Relaxed point defects in LaAlN2 (P21/c)

Each is one defect in a periodic cell, named by the atoms that it adds and removes. Nearby atoms may have rearranged, and its site needn't be the most stable one. Unless it was free, the lattice is the bulk crystal's, which may come from another functional.

Al in place of one N atom (Al17La16N31, charge +2), loosely relaxed in r2SCAN:
64
Lattice="-3.6085 7.467 -5.5123 -3.6085 -7.467 -5.5123 -11.5424 0 -0.1338" pbc="T T T"
La -15.329 0.319 -9.514
La -9.804 0.536 -9.429
Al -17.266 2.442 -9.216
Al -14.544 -2.708 -8.772
Al -8.739 -2.667 -8.754
N -12.944 1.31 -8.808
N -15.491 3.01 -8.754
N -9.63 3.01 -8.693
N -15.69 -1.456 -8.04
N -7.069 -3.089 -7.923
N -9.685 -1.36 -7.862
N -12.908 -3.051 -7.822
Al -13.805 2.65 -7.847
Al -8.077 2.363 -7.709
La -12.335 -0.504 -7.432
La -6.815 -0.555 -7.324
La -10.851 -4.408 -6.581
La -10.861 3.145 -6.591
La -5.189 -4.264 -6.46
La -5.16 3.167 -6.31
Al -4.08 -0.975 -6.133
Al -9.696 6.306 -6.099
Al -4.069 6.342 -6.146
Al -9.786 -1.051 -6.026
N -14.113 2.592 -6.006
N -4.809 -6.82 -5.904
N -8.074 -5.054 -5.947
N -8.318 2.576 -5.855
N -10.69 0.671 -5.836
N -4.991 0.656 -5.787
N -13.815 -4.968 -5.711
N -13.889 -0.424 -5.592
N -13.881 6.723 -5.546
Al -14.666 -6.56 -5.269
N -10.72 -2.425 -5.195
N -8.12 -0.587 -5.156
N -8.083 6.785 -5.184
Al -8.947 -6.436 -5.116
N -4.641 -2.384 -5.091
N -10.71 5.104 -5.098
N -4.972 5.151 -5.065
Al -3.278 1.131 -5.009
La -13.5 -2.577 -4.916
Al -9.032 1.113 -4.941
La -13.641 4.43 -4.565
La -7.913 -3.168 -4.505
La -7.927 4.362 -4.357
La -12.018 0.727 -3.8
La -6.164 0.476 -3.731
Al -4.929 -2.91 -3.366
Al -10.985 -2.707 -3.384
N -3.432 1.218 -3.146
N -9.294 1.323 -3.083
N -5.954 3.048 -3.148
N -11.753 3.055 -3.034
N -3.229 -3.692 -2.768
N -9.319 -3.121 -2.554
N -12.103 -1.44 -2.601
N -5.653 -1.548 -2.338
Al -4.281 2.631 -2.28
Al -10.105 2.682 -2.122
La -8.842 -0.697 -1.915
La -3.208 -0.704 -1.784
N -6.919 0.56 -0.623

Al in place of one N atom (Al17La16N31, charge +4), loosely relaxed in r2SCAN:
64
Lattice="-3.6085 7.467 -5.5123 -3.6085 -7.467 -5.5123 -11.5424 0 -0.1338" pbc="T T T"
La -15.447 0.399 -9.491
La -9.751 0.434 -9.508
Al -8.695 -2.669 -8.774
N -13.013 1.326 -8.814
Al -14.528 -2.683 -8.735
N -15.557 3.013 -8.66
N -9.535 2.957 -8.741
N -15.685 -1.419 -8.054
N -7.029 -3.146 -7.942
N -12.892 -2.978 -7.758
N -9.467 -1.274 -7.809
Al -13.833 2.645 -7.789
Al -7.988 2.638 -7.738
Al -13.656 -4.742 -7.613
La -12.352 -0.389 -7.456
La -6.851 -0.786 -7.096
La -10.753 -4.548 -6.639
La -10.891 3.127 -6.62
La -5.245 -4.262 -6.472
Al -15.558 6.363 -6.304
La -5.203 3.129 -6.221
Al -4.11 -0.97 -6.127
N -8.195 -5.076 -5.999
Al -9.807 -1.059 -5.971
Al -9.7 6.261 -6.043
N -4.787 -6.803 -5.944
N -13.995 2.544 -5.945
N -8.134 2.454 -5.939
N -10.679 0.677 -5.789
N -4.958 0.714 -5.818
N -13.741 -4.955 -5.666
N -13.943 -0.471 -5.583
N -13.832 6.803 -5.53
Al -14.671 -6.501 -5.357
N -10.662 -2.517 -5.185
N -5.2 -2.186 -5.216
Al -8.97 -6.473 -5.094
La -13.184 -2.515 -5.139
Al -14.808 1.117 -5.129
N -10.624 4.973 -5.071
N -4.924 5.196 -5.073
N -8.068 6.771 -5.121
N -8.171 -0.632 -5.049
Al -8.992 1.115 -4.931
La -13.602 4.464 -4.589
La -7.966 -3.219 -4.54
La -7.978 4.279 -4.332
La -6.138 0.407 -3.771
La -12.071 0.804 -3.765
Al -13.725 -4.769 -3.742
Al -5.037 -2.798 -3.496
Al -10.946 -2.707 -3.337
N -5.92 3.064 -3.21
N -3.399 1.15 -3.127
N -9.081 1.479 -3.075
N -11.705 3.071 -2.951
N -3.269 -3.41 -2.9
N -11.989 -1.363 -2.628
N -9.307 -3.147 -2.503
N -5.687 -1.557 -2.296
Al -4.272 2.583 -2.325
La -8.816 -0.663 -1.953
La -3.202 -0.836 -1.808
N -6.97 0.484 -0.531

Al in place of one N atom (Al17La16N31, charge -2), relaxed in r2SCAN:
64
Lattice="-3.6085 7.467 -5.5123 -3.6085 -7.467 -5.5123 -11.5424 0 -0.1338" pbc="T T T"
La -15.496 0.461 -9.521
La -9.629 0.735 -9.334
Al -14.454 -2.595 -8.988
Al -8.644 -2.603 -8.764
N -15.256 2.946 -8.785
N -12.681 1.288 -8.73
Al -6.759 1.3 -8.585
N -9.731 3.242 -8.446
N -12.754 -3.084 -8.268
N -9.694 -1.306 -7.96
N -6.988 -3.085 -7.925
N -15.225 -1.316 -7.906
Al -13.637 2.592 -7.871
Al -8.116 2.873 -7.43
La -12.492 -0.654 -7.348
La -6.625 -0.925 -6.877
La -5.027 -4.369 -6.605
La -11.066 -4.326 -6.607
La -4.987 3.024 -6.616
La -11.011 3.101 -6.413
Al -15.553 6.308 -6.326
N -13.848 -4.857 -6.215
Al -15.416 -1.082 -6.08
Al -9.767 -1.075 -6.115
Al -9.77 6.49 -6.138
N -10.499 -6.667 -6.025
N -13.913 2.441 -6.032
N -7.774 -5.11 -5.866
N -10.733 0.563 -5.877
N -4.826 0.583 -5.697
N -8.554 2.664 -5.66
N -13.815 6.789 -5.733
Al -14.606 -6.42 -5.587
N -10.932 5.33 -5.275
N -8.119 6.831 -5.273
N -10.532 -2.5 -5.226
N -13.803 -0.623 -5.236
N -8.168 -0.588 -5.154
Al -8.866 -6.369 -5.061
N -4.794 -2.462 -5.087
Al -14.709 1.077 -5.072
N -4.803 5.042 -5.094
Al -9.112 1.059 -4.982
La -13.672 4.447 -4.672
La -7.643 4.531 -4.591
La -7.86 -3.199 -4.468
La -13.775 -3.249 -4.402
La -11.996 0.494 -3.804
La -6.177 0.782 -3.746
Al -10.879 -2.792 -3.441
N -11.74 3.171 -3.362
Al -5.157 -2.593 -3.251
N -9.428 1.161 -3.182
N -3.431 1.38 -3.149
N -5.917 3.154 -2.997
N -12.019 -1.621 -2.609
N -9.234 -3.15 -2.519
N -6.044 -1.186 -2.471
Al -10.075 2.726 -2.527
N -3.598 -2.938 -2.209
Al -4.247 2.707 -2.182
La -8.758 -0.765 -2.009
La -3.158 -0.533 -1.764
N -1.171 0.603 -0.684

Al in place of one N atom (Al17La16N31, charge +3, atomic moments summing to 0.4 μB), loosely relaxed in r2SCAN:
64
Lattice="-3.6085 7.467 -5.5123 -3.6085 -7.467 -5.5123 -11.5424 0 -0.1338" pbc="T T T"
La -15.388 0.367 -9.477
La -9.781 0.48 -9.47
Al -8.718 -2.675 -8.783
N -12.97 1.333 -8.811
Al -14.535 -2.692 -8.735
N -15.508 3.039 -8.675
N -9.588 2.985 -8.719
N -7.047 -3.121 -7.958
N -15.713 -1.452 -8.036
N -12.903 -2.99 -7.765
N -9.595 -1.342 -7.837
Al -8.016 2.498 -7.766
Al -13.806 2.662 -7.808
Al -13.664 -4.758 -7.613
La -12.334 -0.417 -7.449
La -6.838 -0.68 -7.216
La -10.752 -4.497 -6.637
La -10.873 3.151 -6.623
La -5.229 -4.255 -6.474
La -5.211 3.136 -6.249
Al -4.123 -0.985 -6.112
Al -9.699 6.286 -6.053
Al -4.033 6.374 -6.142
N -8.172 -5.05 -6
Al -9.803 -1.057 -5.996
N -13.99 2.541 -5.963
N -4.794 -6.794 -5.902
N -8.158 2.503 -5.924
N -10.67 0.687 -5.817
N -4.959 0.705 -5.812
N -13.752 -4.969 -5.683
N -13.941 -0.48 -5.586
N -13.855 6.777 -5.494
Al -14.676 -6.514 -5.269
N -10.701 -2.471 -5.183
N -5.129 -2.228 -5.167
Al -8.957 -6.448 -5.103
La -13.244 -2.553 -5.089
N -8.151 -0.615 -5.113
Al -14.802 1.116 -5.139
N -10.658 5.034 -5.067
N -4.97 5.186 -5.087
N -8.08 6.781 -5.138
Al -8.987 1.124 -4.952
La -13.603 4.447 -4.583
La -7.918 -3.179 -4.541
La -7.962 4.312 -4.334
La -6.146 0.391 -3.776
La -12.049 0.788 -3.784
Al -13.664 -4.859 -3.724
Al -4.999 -2.842 -3.442
Al -10.941 -2.688 -3.339
N -5.918 3.037 -3.218
N -3.375 1.168 -3.133
N -9.118 1.447 -3.088
N -11.708 3.058 -2.976
N -3.252 -3.513 -2.876
N -11.994 -1.355 -2.603
N -9.29 -3.116 -2.511
N -5.655 -1.554 -2.29
Al -4.266 2.593 -2.33
La -8.843 -0.648 -1.917
La -3.195 -0.809 -1.785
N -6.955 0.521 -0.559

Al in place of one N atom (Al17La16N31, charge +1, atomic moments summing to 0.4 μB), loosely relaxed in r2SCAN:
64
Lattice="-3.6085 7.467 -5.5123 -3.6085 -7.467 -5.5123 -11.5424 0 -0.1338" pbc="T T T"
La -15.322 0.35 -9.559
La -9.734 0.535 -9.444
Al -17.366 2.367 -9.117
Al -14.532 -2.681 -8.761
Al -8.728 -2.645 -8.779
N -12.96 1.286 -8.819
N -15.505 2.989 -8.752
N -9.619 2.977 -8.667
N -7.052 -3.09 -7.99
N -15.637 -1.392 -8.031
N -9.695 -1.355 -7.871
N -12.899 -3.049 -7.816
Al -13.805 2.628 -7.846
Al -8.049 2.385 -7.6
La -12.359 -0.494 -7.39
La -6.748 -0.483 -7.344
La -10.83 -4.384 -6.603
La -10.853 3.163 -6.574
La -5.208 -4.292 -6.472
La -5.138 3.125 -6.304
Al -4.075 6.32 -6.184
Al -4.072 -0.996 -6.099
Al -9.697 6.327 -6.115
N -8.09 -5 -5.957
Al -9.765 -1.036 -6.035
N -14.086 2.552 -6
N -10.706 0.661 -5.828
N -8.46 2.668 -5.783
N -13.816 -4.999 -5.706
N -4.962 0.638 -5.732
N -13.887 6.681 -5.601
N -13.883 -0.466 -5.527
Al -14.686 -6.595 -5.286
N -10.651 -2.443 -5.194
N -8.068 6.812 -5.224
Al -8.921 -6.415 -5.129
N -4.678 -2.421 -5.107
N -8.121 -0.55 -5.143
N -10.723 5.164 -5.085
N -5.054 5.192 -5.096
Al -3.259 1.106 -4.974
La -13.501 -2.651 -4.878
Al -9.064 1.131 -4.919
La -13.603 4.416 -4.58
La -7.907 -3.136 -4.519
La -7.907 4.417 -4.361
La -12.023 0.712 -3.775
La -6.176 0.467 -3.73
Al -4.944 -2.934 -3.369
Al -10.971 -2.736 -3.394
N -5.946 3.057 -3.173
N -3.411 1.224 -3.118
N -9.351 1.295 -3.065
N -11.755 3.085 -3.038
N -3.247 -3.616 -2.739
N -9.313 -3.147 -2.556
N -12.097 -1.474 -2.634
N -5.704 -1.571 -2.356
Al -4.281 2.646 -2.299
Al -10.113 2.686 -2.112
La -8.843 -0.713 -1.926
La -3.19 -0.755 -1.808
N -6.892 0.59 -0.659
N -1.197 0.635 -0.506

Al in place of one N atom (Al17La16N31, charge +5, atomic moments summing to 0.4 μB), loosely relaxed in r2SCAN:
64
Lattice="-3.6085 7.467 -5.5123 -3.6085 -7.467 -5.5123 -11.5424 0 -0.1338" pbc="T T T"
La -15.436 0.384 -9.502
La -9.733 0.416 -9.53
Al -8.701 -2.661 -8.753
N -13.019 1.335 -8.822
Al -14.533 -2.686 -8.743
N -9.562 2.964 -8.7
N -15.564 2.988 -8.648
N -15.711 -1.433 -8.081
N -7.038 -3.145 -7.924
N -12.895 -2.969 -7.752
N -9.464 -1.254 -7.796
Al -13.848 2.637 -7.784
Al -13.649 -4.728 -7.627
Al -8.068 2.716 -7.648
La -12.322 -0.362 -7.469
La -6.864 -0.792 -7.065
La -10.752 -4.562 -6.633
La -10.973 3.118 -6.569
La -5.249 -4.237 -6.488
Al -15.566 6.347 -6.32
Al -4.111 -0.963 -6.158
La -5.219 3.148 -6.208
N -4.782 -6.796 -5.989
N -8.184 -5.093 -6.003
Al -9.809 -1.066 -5.951
Al -9.68 6.249 -6.047
N -4.955 0.725 -5.853
N -8.068 2.399 -5.889
N -13.954 2.549 -5.935
N -10.677 0.673 -5.759
N -13.739 -4.939 -5.648
N -13.941 -0.461 -5.631
N -13.826 6.815 -5.557
Al -14.643 -6.497 -5.517
La -13.168 -2.474 -5.167
N -10.67 -2.53 -5.182
N -5.177 -2.182 -5.219
Al -14.799 1.122 -5.158
Al -8.96 -6.481 -5.093
N -10.608 4.968 -5.075
N -8.056 6.765 -5.104
N -8.174 -0.654 -5.015
N -4.916 5.214 -5.048
Al -8.994 1.097 -4.897
La -13.624 4.486 -4.568
La -7.989 -3.255 -4.522
La -7.975 4.273 -4.305
Al -13.686 -4.71 -3.77
La -6.109 0.424 -3.776
La -12.092 0.805 -3.759
Al -5.046 -2.799 -3.507
Al -10.965 -2.713 -3.333
N -3.426 1.151 -3.16
N -5.923 3.072 -3.205
N -9.068 1.474 -3.044
N -11.697 3.062 -2.962
N -3.28 -3.477 -2.866
N -12.046 -1.393 -2.638
N -9.331 -3.152 -2.494
N -5.64 -1.542 -2.299
Al -4.273 2.582 -2.325
La -8.775 -0.693 -1.982
La -3.207 -0.809 -1.828
N -6.957 0.467 -0.531

Al in place of one N atom (Al17La16N31, charge -1, atomic moments summing to 0.4 μB), relaxed in r2SCAN:
64
Lattice="-3.6085 7.467 -5.5123 -3.6085 -7.467 -5.5123 -11.5424 0 -0.1338" pbc="T T T"
La -15.463 0.459 -9.527
La -9.677 0.745 -9.355
Al -14.461 -2.596 -8.973
Al -8.632 -2.62 -8.766
N -15.257 2.957 -8.808
N -12.704 1.268 -8.742
Al -6.735 1.423 -8.624
N -9.726 3.212 -8.446
N -12.763 -3.07 -8.224
N -9.568 -1.243 -7.96
N -6.977 -3.087 -7.918
N -15.273 -1.321 -7.916
Al -13.639 2.591 -7.885
Al -8.159 2.857 -7.379
La -12.506 -0.634 -7.324
La -6.656 -0.841 -6.98
La -5.048 -4.352 -6.608
La -11.053 -4.349 -6.581
La -4.981 3.053 -6.625
La -11.031 3.101 -6.408
Al -15.555 6.295 -6.323
N -13.848 -4.862 -6.187
Al -9.742 -1.058 -6.117
Al -9.751 6.469 -6.134
N -10.489 -6.69 -6.038
Al -3.927 -1.075 -5.96
N -13.908 2.417 -6.044
N -7.774 -5.109 -5.857
N -10.734 0.559 -5.861
N -4.849 0.597 -5.717
N -13.828 6.78 -5.676
Al -14.616 -6.432 -5.617
N -8.592 2.68 -5.621
N -10.921 5.324 -5.263
N -8.094 6.824 -5.277
N -10.509 -2.489 -5.238
N -13.841 -0.645 -5.234
N -8.128 -0.563 -5.167
Al -8.866 -6.378 -5.071
N -4.845 -2.454 -5.104
Al -14.727 1.069 -5.078
N -4.787 5.021 -5.094
Al -9.119 1.061 -4.952
La -13.667 4.411 -4.667
La -13.737 -3.152 -4.47
La -7.855 -3.18 -4.48
La -7.659 4.521 -4.547
La -12.001 0.517 -3.785
La -6.178 0.752 -3.747
Al -10.866 -2.782 -3.449
N -11.735 3.164 -3.352
Al -5.144 -2.633 -3.266
N -3.439 1.368 -3.15
N -9.44 1.146 -3.15
N -5.926 3.161 -2.979
N -12.016 -1.618 -2.613
N -9.229 -3.149 -2.519
N -5.997 -1.219 -2.459
Al -10.075 2.725 -2.503
N -3.552 -3.03 -2.273
Al -4.251 2.699 -2.176
La -8.755 -0.774 -1.969
La -3.16 -0.558 -1.784
N -1.178 0.592 -0.685

Al in place of one N atom (Al17La16N31, charge -3, atomic moments summing to 0.5 μB), loosely relaxed in r2SCAN:
64
Lattice="-3.6085 7.467 -5.5123 -3.6085 -7.467 -5.5123 -11.5424 0 -0.1338" pbc="T T T"
La -15.501 0.438 -9.529
La -9.624 0.756 -9.339
Al -14.445 -2.602 -9.005
N -15.216 2.923 -8.889
Al -8.647 -2.589 -8.741
N -12.645 1.267 -8.733
Al -6.76 1.343 -8.565
N -9.734 3.233 -8.46
N -12.745 -3.104 -8.287
N -9.705 -1.285 -7.969
N -6.989 -3.06 -7.888
N -15.206 -1.337 -7.892
Al -13.63 2.577 -7.916
N -7.247 4.549 -7.658
Al -8.127 2.878 -7.35
La -12.479 -0.687 -7.349
La -6.598 -0.88 -6.869
La -5.005 -4.356 -6.593
La -11.087 -4.324 -6.597
La -4.919 3.064 -6.595
La -11.066 3.085 -6.425
Al -15.542 6.308 -6.321
N -13.879 -4.849 -6.225
Al -15.39 -1.107 -6.06
Al -9.755 -1.059 -6.127
N -13.886 2.432 -6.064
Al -9.783 6.485 -6.148
N -10.496 -6.663 -6.021
N -7.748 -5.133 -5.866
N -10.772 0.531 -5.858
N -4.792 0.55 -5.687
N -13.81 6.8 -5.722
Al -14.613 -6.415 -5.574
N -8.802 2.728 -5.646
N -10.495 -2.497 -5.251
N -10.983 5.364 -5.278
N -8.126 6.816 -5.298
N -13.781 -0.628 -5.224
N -8.166 -0.538 -5.175
Al -8.859 -6.382 -5.065
N -4.785 -2.473 -5.066
Al -14.687 1.077 -5.087
N -4.767 5.057 -5.063
Al -9.165 1.076 -4.973
La -13.683 4.437 -4.653
La -7.616 4.484 -4.65
La -7.835 -3.197 -4.491
La -13.772 -3.297 -4.335
La -12.018 0.477 -3.794
La -6.165 0.821 -3.776
Al -10.862 -2.804 -3.476
N -11.749 3.173 -3.368
Al -5.166 -2.601 -3.229
N -9.453 1.142 -3.166
N -3.375 1.42 -3.161
N -5.901 3.161 -2.971
N -9.226 -3.156 -2.56
N -12.008 -1.662 -2.598
N -6.08 -1.181 -2.49
Al -10.084 2.723 -2.536
Al -4.228 2.716 -2.175
La -8.759 -0.782 -2.016
La -3.17 -0.515 -1.762
N -1.169 0.593 -0.689
